Relaxed structures from a DFT study of an ordered monolayer of the thiol C12H10S (R-SH → RS* + ½ H2, R = biphenyl-4-yl) on bare Cu(111)

They can include metastable forms, forms that only their symmetry keeps from distorting, and reference structures, such as a clean host or a free molecule. Many lattices were held, and may come from another functional. Learned potentials proposed many of the starting structures, and made any amorphous part.

A slab (24 C, 28 Cu, 18 H and 2 S atoms), relaxed in rev-vdW-DF2 with the first 14 atoms held:
72
Lattice="5.035 4.3604 0 -6.2938 2.1802 0 0 0 36" pbc="T T F"
Cu -2.518 1.453 1
Cu 0 1.453 1
Cu -3.776 3.634 1
Cu -1.259 3.634 1
Cu 1.259 3.634 1
Cu 3.776 3.634 1
Cu 0 5.814 1
Cu -1.259 0.727 3.055
Cu -5.035 2.907 3.055
Cu -2.518 2.907 3.055
Cu 0 2.907 3.055
Cu 2.517 2.907 3.055
Cu -1.259 5.087 3.055
Cu 1.259 5.087 3.055
Cu -3.757 2.159 5.144
Cu 1.26 2.162 5.145
Cu -0.004 4.329 5.144
Cu 2.52 4.349 5.149
Cu 5.026 4.352 5.146
Cu -1.256 2.16 5.178
Cu -2.512 4.351 5.162
Cu -3.773 3.564 7.205
Cu 1.22 3.655 7.211
Cu 0.004 5.8 7.184
Cu -2.565 1.427 7.288
Cu 0.066 1.403 7.253
Cu -1.256 3.672 7.266
Cu 3.83 3.65 7.253
S -1.154 2.152 9.001
S 2.454 3.07 8.977
H 0.282 4.795 10.165
C 2.193 3.85 10.553
C -1.003 2.195 10.774
H 0.907 1.178 10.917
H -2.91 3.182 10.939
C 1.034 4.548 10.924
H -2.171 5.316 11.194
C 0.097 1.665 11.469
C -2.036 2.814 11.482
C 3.177 3.582 11.507
C 0.831 4.875 12.266
H -0.091 5.39 12.559
C 2.943 3.869 12.839
C 0.144 1.771 12.858
C -1.952 2.944 12.861
C 1.752 4.483 13.255
H 1.012 1.369 13.387
H -2.772 3.428 13.395
C -0.875 2.414 13.586
H 3.718 3.655 13.579
H -4.256 2.33 14.553
C 1.566 4.691 14.703
C -0.885 2.514 15.061
H -1.635 4.541 15.08
C -3.962 1.528 15.233
H 2.314 2.724 15.214
H -0.153 0.511 15.412
C 1.96 3.682 15.603
C -1.35 3.682 15.692
C -0.486 1.443 15.874
C -4.016 1.734 16.61
H -4.356 2.697 16.996
C 1.877 3.874 16.977
C -1.407 3.779 17.078
C -0.551 1.538 17.264
H -1.752 4.709 17.538
C 1.418 5.089 17.486
H 2.166 3.067 17.656
H -0.259 0.68 17.877
C -1.008 2.705 17.874
H 1.375 5.253 18.566
H -1.055 2.776 18.963

A slab (24 C, 28 Cu, 18 H and 2 S atoms), relaxed in rev-vdW-DF2 with the first 14 atoms held:
72
Lattice="-6.2938 6.5407 0 -3.7763 -2.1802 0 0 0 36" pbc="T T F"
Cu -3.776 -0.727 1
Cu -1.259 -0.727 1
Cu -5.035 1.453 1
Cu -2.518 1.453 1
Cu -8.811 3.634 1
Cu -6.294 3.634 1
Cu -3.776 3.634 1
Cu -2.518 -1.453 3.055
Cu -6.294 0.727 3.055
Cu -3.776 0.727 3.055
Cu -1.259 0.727 3.055
Cu -7.553 2.907 3.055
Cu -5.035 2.907 3.055
Cu -6.294 5.087 3.055
Cu -2.535 0.009 5.149
Cu -7.552 4.349 5.125
Cu -5.035 4.357 5.146
Cu -5.039 -0.006 5.152
Cu -6.296 2.178 5.174
Cu -3.772 2.181 5.164
Cu -10.05 4.355 5.175
Cu -5.084 1.478 7.224
Cu -2.485 1.464 7.248
Cu -6.282 3.686 7.209
Cu -7.569 5.799 7.17
Cu -3.783 -0.818 7.254
Cu -8.819 3.635 7.287
Cu -3.803 3.601 7.26
S -3.854 0.684 8.964
S -7.543 2.925 9.067
H -6.557 5.689 9.923
C -4.277 0.847 10.681
C -8.332 3.14 10.651
H -3.622 2.897 10.778
C -5.92 5.568 10.806
H -1.257 1.029 10.881
C -4.017 2.051 11.339
C -4.772 -0.237 11.409
H -6.461 2.818 11.684
C -7.532 3.005 11.793
C -6.472 5.619 12.084
H -7.551 5.766 12.16
C -4.215 2.137 12.709
C -4.951 -0.134 12.786
C -8.093 3.086 13.061
H -3.969 3.077 13.19
H -1.564 1.182 13.322
C -5.7 5.456 13.25
C -4.674 1.057 13.479
H -2.071 -0.781 13.931
H -7.418 2.995 13.915
C -6.31 5.466 14.6
C -7.694 5.655 14.787
C -4.824 1.188 14.95
H -4.151 3.239 15.053
H -1.755 1.357 15.283
C -4.501 2.38 15.618
C -5.242 0.113 15.748
H -8.233 3.002 15.696
C -5.538 5.302 15.765
C -1.965 -0.837 16.057
H -3.035 -0.661 16.158
C -4.56 2.479 17.005
C -6.105 5.337 17.038
C -5.284 0.199 17.137
C -7.47 5.544 17.195
H -4.258 3.409 17.485
H -1.827 1.511 17.714
C -4.937 1.385 17.781
H -5.461 5.232 17.915
H -7.922 5.578 18.191
H -4.96 1.457 18.872

A slab (24 C, 28 Cu, 18 H and 2 S atoms), relaxed in rev-vdW-DF2 with the first 14 atoms held:
72
Lattice="5.035 4.3604 0 -6.2938 2.1802 0 0 0 36" pbc="T T F"
Cu -2.518 1.453 1
Cu 0 1.453 1
Cu -3.776 3.634 1
Cu -1.259 3.634 1
Cu 1.259 3.634 1
Cu 3.776 3.634 1
Cu 0 5.814 1
Cu -1.259 0.727 3.055
Cu -5.035 2.907 3.055
Cu -2.518 2.907 3.055
Cu 0 2.907 3.055
Cu 2.517 2.907 3.055
Cu -1.259 5.087 3.055
Cu 1.259 5.087 3.055
Cu -3.78 2.17 5.138
Cu -1.271 2.169 5.135
Cu -0.003 4.333 5.142
Cu -1.271 6.502 5.139
Cu 1.272 2.158 5.161
Cu -2.52 4.34 5.177
Cu 2.508 4.346 5.17
Cu -0.009 1.421 7.182
Cu -2.473 1.476 7.228
Cu -1.212 3.571 7.248
Cu -0.043 5.827 7.186
Cu -3.826 3.604 7.298
Cu 1.231 3.55 7.253
Cu 3.761 3.67 7.266
S 1.164 5.134 8.947
S -2.436 4.316 9.009
H 1.017 0.985 10.13
C 0.418 5.498 10.519
C -2.549 4.117 10.776
H -1.814 2.08 10.889
C -5.15 2.383 10.887
H 3.037 3.96 10.973
H 0.825 3.479 11.154
C -2.192 2.939 11.453
C 3.265 3.03 11.5
C 0.519 4.478 11.468
C -5.467 2.623 12.224
H 0.447 1.427 12.517
C -2.318 2.88 12.84
C 0.247 4.745 12.797
C 3.103 2.937 12.875
C -0.189 6.01 13.213
H -2.047 1.955 13.354
H 2.73 3.806 13.42
H 0.33 3.942 13.534
C -2.82 3.967 13.584
H -0.976 0.761 14.5
C -0.381 6.219 14.66
H 1.473 2.828 15.085
C -2.924 3.972 15.059
C -0.237 0.341 15.184
H 1.452 5.189 15.181
H -1.046 2.959 15.403
C 0.55 5.674 15.565
C 2.28 2.415 15.694
C -1.923 3.416 15.869
C -0.449 0.41 16.56
H -1.355 0.883 16.941
C 0.359 5.772 16.937
C 2.189 2.47 17.08
C -2.011 3.478 17.259
C -5.818 2.036 17.441
H 1.317 2.939 17.544
H 1.107 5.362 17.62
H -1.205 3.061 17.869
C -3.101 4.091 17.873
H -5.987 2.09 18.519
H -3.168 4.136 18.963

A slab (24 C, 32 Cu, 18 H and 2 S atoms), relaxed in rev-vdW-DF2 with the first 16 atoms held:
76
Lattice="-5.035 8.7209 0 -3.7763 -2.1802 0 0 0 36" pbc="T T F"
Cu -3.776 -0.727 1
Cu -1.259 -0.727 1
Cu -5.035 1.453 1
Cu -2.518 1.453 1
Cu -6.294 3.634 1
Cu -3.776 3.634 1
Cu -7.552 5.814 1
Cu -5.035 5.814 1
Cu -2.518 -1.454 3.055
Cu -3.776 0.727 3.055
Cu -1.259 0.727 3.055
Cu -5.035 2.907 3.055
Cu -2.517 2.907 3.055
Cu -6.294 5.087 3.055
Cu -3.776 5.087 3.055
Cu -5.035 7.267 3.055
Cu -3.773 2.178 5.146
Cu -3.775 6.53 5.146
Cu -2.538 -0.005 5.15
Cu -0.014 0.016 5.154
Cu -6.3 2.195 5.152
Cu -1.276 2.161 5.169
Cu -5.049 4.361 5.178
Cu -6.282 6.532 5.157
Cu -5.049 1.458 7.188
Cu -3.768 3.585 7.205
Cu -7.554 5.831 7.179
Cu -6.264 7.977 7.198
Cu -3.826 -0.741 7.29
Cu -2.54 1.475 7.282
Cu -6.258 3.668 7.288
Cu -5.059 5.856 7.274
S -3.818 5.202 9.044
S -2.597 0.062 9.059
H -2.84 2.756 10.243
H -5.991 6.757 10.278
C -3.181 0.653 10.635
C -3.989 6.004 10.625
C -3.132 2.008 10.985
C -5.178 6.641 11
H -3.63 -1.352 11.318
H -5.789 3.21 11.264
C -3.565 -0.295 11.593
C -6.729 3.687 11.558
C -3.418 2.393 12.293
C -5.335 7.093 12.308
H -3.337 3.454 12.534
H -6.287 7.558 12.569
C -3.848 0.106 12.894
C -6.902 4.145 12.86
C -3.758 1.457 13.291
C -4.329 6.93 13.282
H -4.143 -0.666 13.609
H -6.069 4.018 13.556
H -1.508 -0.566 14.408
H -3.696 4.006 14.372
C -3.977 1.869 14.701
C -4.536 7.349 14.691
C -3.908 3.219 15.101
C -5.731 7.967 15.116
H -6.383 4.461 15.405
H -4.295 -0.146 15.459
C -4.235 0.914 15.705
C -7.326 4.94 15.67
C -0.889 -0.384 16.447
C -4.09 3.592 16.433
H -1.831 0.087 16.737
H -4.022 4.649 16.704
C -4.415 1.286 17.035
C -7.518 5.307 17.001
C -4.344 2.629 17.41
C -4.931 8.1 17.399
H -6.723 5.117 17.726
H -4.619 0.513 17.782
H -5.084 8.389 18.442
H -4.483 2.922 18.454

A slab (24 C, 32 Cu, 18 H and 2 S atoms), relaxed in rev-vdW-DF2 with the first 16 atoms held:
76
Lattice="-5.035 4.3604 0 -5.035 -4.3604 0 0 0 36" pbc="T T F"
Cu -5.035 -2.907 1
Cu -8.811 -0.727 1
Cu -6.294 -0.727 1
Cu -3.776 -0.727 1
Cu -1.259 -0.727 1
Cu -7.552 1.453 1
Cu -5.035 1.453 1
Cu -2.518 1.453 1
Cu -7.553 -1.454 3.055
Cu -5.035 -1.454 3.055
Cu -2.518 -1.454 3.055
Cu -8.811 0.727 3.055
Cu -6.294 0.727 3.055
Cu -3.776 0.727 3.055
Cu -1.259 0.727 3.055
Cu -5.035 2.907 3.055
Cu -6.289 -2.185 5.144
Cu -7.538 -0.002 5.143
Cu -5.041 -0.007 5.126
Cu -2.501 -0.003 5.143
Cu -6.289 2.174 5.148
Cu -5.039 4.354 5.13
Cu -3.782 -2.203 5.163
Cu -3.779 2.156 5.167
Cu -6.263 -0.79 7.223
Cu -1.226 -0.802 7.227
Cu -8.795 -0.739 7.169
Cu -3.756 -0.737 7.163
Cu -7.594 1.467 7.245
Cu -2.547 1.467 7.249
Cu -5.001 -2.919 7.269
Cu -4.99 1.432 7.274
S -6.284 0.726 9.007
S -1.23 0.684 9.008
H -3.753 1.687 10.214
H -4.653 -1.541 10.254
C -5.726 -3.373 10.682
C -5.768 1.039 10.682
C -4.98 -2.239 11.03
C -4.481 1.492 11.007
H -1.678 -0.804 11.393
H -7.705 0.436 11.442
C -1.088 0.074 11.668
C -6.706 0.802 11.697
C -4.141 1.701 12.344
C -4.663 -2.008 12.369
H -4.092 -1.114 12.639
H -3.14 2.074 12.582
C -0.728 0.297 12.993
C -6.359 1.036 13.022
C -5.042 -2.92 13.37
C -5.072 1.48 13.378
H -1.036 -0.416 13.761
H -7.102 0.847 13.801
H -2.658 1.102 14.582
C -4.731 -2.677 14.8
H -5.77 -0.791 14.842
C -4.728 1.695 14.8
H -8.707 -0.183 15.108
C -3.427 1.453 15.275
C -5.186 -1.507 15.424
H -6.721 2.335 15.387
C -9.058 0.745 15.569
C -5.702 2.12 15.723
C -3.114 1.609 16.625
C -4.941 -1.274 16.776
C -8.785 0.993 16.915
H -2.101 1.393 16.971
C -5.387 2.291 17.07
H -5.323 -0.364 17.241
C -4.212 -2.199 17.524
H -8.209 0.263 17.487
C -4.093 2.029 17.528
H -6.159 2.64 17.76
H -4.007 -2.011 18.582
H -3.848 2.156 18.586

A slab (24 C, 32 Cu, 18 H and 2 S atoms), relaxed in rev-vdW-DF2 with the first 16 atoms held:
76
Lattice="0 8.7209 0 -5.035 0 0 0 0 36" pbc="T T F"
Cu -2.518 1.453 1
Cu 0 1.453 1
Cu -3.776 3.634 1
Cu -1.259 3.634 1
Cu -2.518 5.814 1
Cu 0 5.814 1
Cu -3.776 7.994 1
Cu -1.259 7.994 1
Cu -3.776 0.727 3.055
Cu -1.259 0.727 3.055
Cu -2.518 2.907 3.055
Cu 0 2.907 3.055
Cu -3.776 5.087 3.055
Cu -1.259 5.087 3.055
Cu -2.518 7.267 3.055
Cu 0 7.267 3.055
Cu -1.256 2.158 5.132
Cu -2.52 4.35 5.14
Cu -5.025 4.352 5.146
Cu -3.777 6.519 5.132
Cu -2.514 8.71 5.141
Cu -0.008 8.712 5.146
Cu -3.772 2.157 5.186
Cu -1.261 6.517 5.187
Cu -3.756 3.578 7.221
Cu -1.247 3.62 7.16
Cu -1.275 7.938 7.221
Cu -3.785 7.98 7.16
Cu -2.525 1.448 7.268
Cu -4.993 1.464 7.266
Cu -2.508 5.809 7.269
Cu -0.04 5.825 7.268
S -1.206 0.772 9.019
S -3.825 5.132 9.022
H -4.555 2.66 10.509
H -0.434 7.033 10.534
C -1.277 1.404 10.687
C -3.717 5.766 10.685
H -3.055 0.251 11.143
H -1.938 4.604 11.115
C -0.3 2.28 11.177
C -4.682 6.648 11.19
C -2.291 0.931 11.53
C -2.694 5.288 11.513
C -0.316 2.64 12.525
C -4.645 7.005 12.539
C -2.307 1.32 12.867
H -4.575 3.311 12.907
C -2.656 5.675 12.851
H -0.377 7.68 12.931
C -1.307 2.153 13.394
C -3.645 6.51 13.393
H -3.1 0.946 13.52
H -1.856 5.296 13.491
C -1.276 2.469 14.849
H -3.04 3.722 14.824
C -3.657 6.825 14.848
H -1.888 8.071 14.802
H -4.565 1.245 15.232
H -0.37 5.61 15.251
C -2.242 3.299 15.438
C -2.681 7.652 15.426
C -0.276 1.916 15.665
C -4.649 6.277 15.676
C -2.189 3.6 16.8
C -2.716 7.953 16.789
C -0.238 2.196 17.032
C -4.67 6.556 17.044
H -2.94 4.267 17.231
H -1.957 8.617 17.21
H -4.488 1.749 17.647
C -1.187 3.047 17.601
C -3.71 7.403 17.602
H -0.414 6.113 17.668
H -1.148 3.277 18.669
H -3.734 7.632 18.67

A slab (12 C, 20 Cu, 9 H and 1 S atoms), relaxed in rev-vdW-DF2 with the first 10 atoms held:
42
Lattice="-5.035 4.3604 0 -3.7763 -2.1802 0 0 0 36" pbc="T T F"
Cu -3.776 -0.727 1
Cu -1.259 -0.727 1
Cu -7.552 1.453 1
Cu -5.035 1.453 1
Cu -2.518 1.453 1
Cu -2.518 -1.453 3.055
Cu -6.294 0.727 3.055
Cu -3.776 0.727 3.055
Cu -1.259 0.727 3.055
Cu -5.035 2.907 3.055
Cu -5.037 -0.027 5.146
Cu -0.007 -0.004 5.124
Cu -6.293 2.166 5.122
Cu -2.535 -0.009 5.191
Cu -3.761 2.153 5.159
Cu -7.55 1.441 7.189
Cu -5.037 1.456 7.195
Cu -6.282 3.57 7.186
Cu -3.757 -0.747 7.287
Cu -2.547 1.479 7.32
S -1.277 1.003 9.146
H -6.115 1.573 9.647
C -4.699 0.089 10.352
C -5.354 1.327 10.397
H -3.23 -1.178 11.313
C -3.751 -0.217 11.339
C -5.06 2.24 11.408
H -5.576 3.205 11.392
C -3.49 0.689 12.361
C -4.133 1.94 12.425
H -2.794 0.392 13.147
H -0.681 -0.38 13.329
C -3.88 2.857 13.559
C -4.799 3.86 13.91
H -5.747 -0.195 14.091
C -6.509 0.536 14.364
C -3.331 -1.866 15.023
H -4.068 -1.1 15.281
C -6.305 1.338 15.484
C -7.237 2.321 15.825
H -5.396 1.218 16.079
H -7.075 2.957 16.698

A slab (12 C, 20 Cu, 9 H and 1 S atoms), relaxed in rev-vdW-DF2 with the first 10 atoms held:
42
Lattice="-5.035 4.3604 0 -3.7763 -2.1802 0 0 0 36" pbc="T T F"
Cu -3.776 -0.727 1
Cu -1.259 -0.727 1
Cu -7.552 1.453 1
Cu -5.035 1.453 1
Cu -2.518 1.453 1
Cu -2.518 -1.453 3.055
Cu -6.294 0.727 3.055
Cu -3.776 0.727 3.055
Cu -1.259 0.727 3.055
Cu -5.035 2.907 3.055
Cu -6.3 2.186 5.131
Cu -3.773 2.159 5.121
Cu -5.03 -0.029 5.161
Cu -2.526 -0.023 5.155
Cu -0.02 -0.007 5.178
Cu -7.543 1.405 7.177
Cu -5.049 1.449 7.18
Cu -2.528 1.456 7.23
Cu -3.804 -0.717 7.293
Cu -6.268 3.63 7.299
S -2.558 -0.737 9.189
H -4.797 1.165 9.531
C -2.813 0.675 10.263
C -4.02 1.387 10.274
H -0.899 0.418 11.248
C -1.868 0.923 11.27
C -4.291 2.3 11.292
H -5.257 2.808 11.298
H -2.344 -1.35 12.348
C -2.166 1.801 12.309
C -3.39 2.487 12.35
H -5.202 -0.216 13.098
C -7.562 2.577 13.335
C -7.499 1.188 13.499
H -2.784 0.131 14.274
C -2.79 -0.95 14.421
C -3.966 2.83 14.773
H -3.959 1.746 14.911
C -3.031 -1.494 15.684
C -4.258 3.662 15.855
H -3.242 -0.839 16.533
H -4.466 3.223 16.833

A slab (12 C, 20 Cu, 9 H and 1 S atoms), relaxed in rev-vdW-DF2 with the first 10 atoms held:
42
Lattice="-5.035 4.3604 0 -3.7763 -2.1802 0 0 0 36" pbc="T T F"
Cu -3.776 -0.727 1
Cu -1.259 -0.727 1
Cu -7.552 1.453 1
Cu -5.035 1.453 1
Cu -2.518 1.453 1
Cu -2.518 -1.453 3.055
Cu -6.294 0.727 3.055
Cu -3.776 0.727 3.055
Cu -1.259 0.727 3.055
Cu -5.035 2.907 3.055
Cu -5.036 -0.001 5.131
Cu -2.515 -0.01 5.118
Cu -6.295 2.157 5.149
Cu -5.019 4.333 5.149
Cu -3.797 2.169 5.186
Cu -3.765 -0.738 7.185
Cu -1.259 -0.699 7.184
Cu -2.506 1.415 7.194
Cu -7.561 1.448 7.297
Cu -5.005 1.401 7.308
S -6.246 1.897 9.149
H -5.186 -0.86 9.593
C -6.579 0.619 10.351
C -2.15 1.56 10.366
H -1.907 -0.331 11.336
C -2.42 0.635 11.373
H -8.014 1.883 11.368
C -3.723 3.098 11.365
C -3.319 0.928 12.416
C -3.961 2.181 12.383
H -4.63 2.471 13.196
H -6.677 3.34 13.336
C -3.534 0.007 13.553
C -2.565 -0.944 13.916
H -5.487 0.788 14.066
C -4.687 0.104 14.356
C -7.764 2.615 15.046
H -6.983 1.901 15.322
C -4.849 -0.688 15.49
C -3.864 -1.614 15.847
H -1.986 1.575 16.085
H -0.215 -0.058 16.734
